Relaxed point defects in Nb3Te (Pm-3n)

Each is one defect in a periodic cell, named by the atoms that it adds and removes. Nearby atoms may have rearranged, and its site needn't be the most stable one. Unless it was free, the lattice is the bulk crystal's, which may come from another functional.

One interstitial O atom (Nb48OTe16), relaxed in PBEsol with the lattice free:
65
Lattice="10.459 0 0 0 10.5421 0 0 0 10.459" pbc="T T T"
Nb 2.616 1.311 0.023
Nb 7.83 1.311 0.023
Nb 2.628 3.959 0.01
Nb 7.818 3.959 0.01
Te 10.452 5.257 0.012
Nb 2.603 9.205 0.035
Nb 7.843 9.205 0.035
Te 10.452 10.534 0.012
Nb 10.452 2.627 1.313
Nb 5.223 2.85 1.289
Nb 5.223 7.866 1.325
Nb 10.452 7.893 1.313
O 5.223 1.311 2.63
Te 2.551 2.655 2.63
Te 7.895 2.655 2.63
Nb 1.298 5.258 2.63
Nb 3.918 5.298 2.63
Nb 6.528 5.298 2.63
Nb 9.147 5.258 2.63
Te 2.568 7.839 2.63
Te 7.878 7.839 2.63
Nb 3.882 10.314 2.63
Nb 6.564 10.314 2.63
Nb 1.287 10.517 2.63
Nb 9.159 10.517 2.63
Nb 10.452 2.627 3.947
Nb 5.223 7.866 3.934
Nb 10.452 7.893 3.946
Nb 5.223 2.85 3.971
Nb 2.616 1.311 5.237
Nb 7.83 1.311 5.237
Nb 2.628 3.959 5.25
Nb 7.818 3.959 5.25
Te 10.452 5.257 5.247
Nb 2.603 9.205 5.225
Nb 7.843 9.205 5.225
Te 10.452 10.534 5.248
Te 5.223 5.326 5.285
Nb 2.587 6.582 5.266
Nb 7.859 6.582 5.266
Te 5.223 10.509 5.302
Nb 5.223 2.648 6.566
Nb 10.452 2.621 6.556
Nb 5.223 7.906 6.554
Nb 10.452 7.903 6.552
Nb 1.297 0.001 7.859
Nb 9.149 0.001 7.859
Te 2.605 2.63 7.859
Te 7.841 2.63 7.859
Nb 1.301 5.261 7.859
Nb 3.906 5.271 7.859
Nb 6.539 5.271 7.859
Nb 9.145 5.261 7.859
Te 2.605 7.907 7.859
Te 7.84 7.907 7.859
Nb 3.906 10.538 7.859
Nb 6.54 10.538 7.859
Nb 5.223 2.648 9.153
Nb 10.452 2.621 9.163
Nb 5.223 7.906 9.164
Nb 10.452 7.903 9.167
Te 5.223 5.326 10.434
Te 5.223 10.509 10.417
Nb 2.587 6.582 10.453
Nb 7.859 6.582 10.453
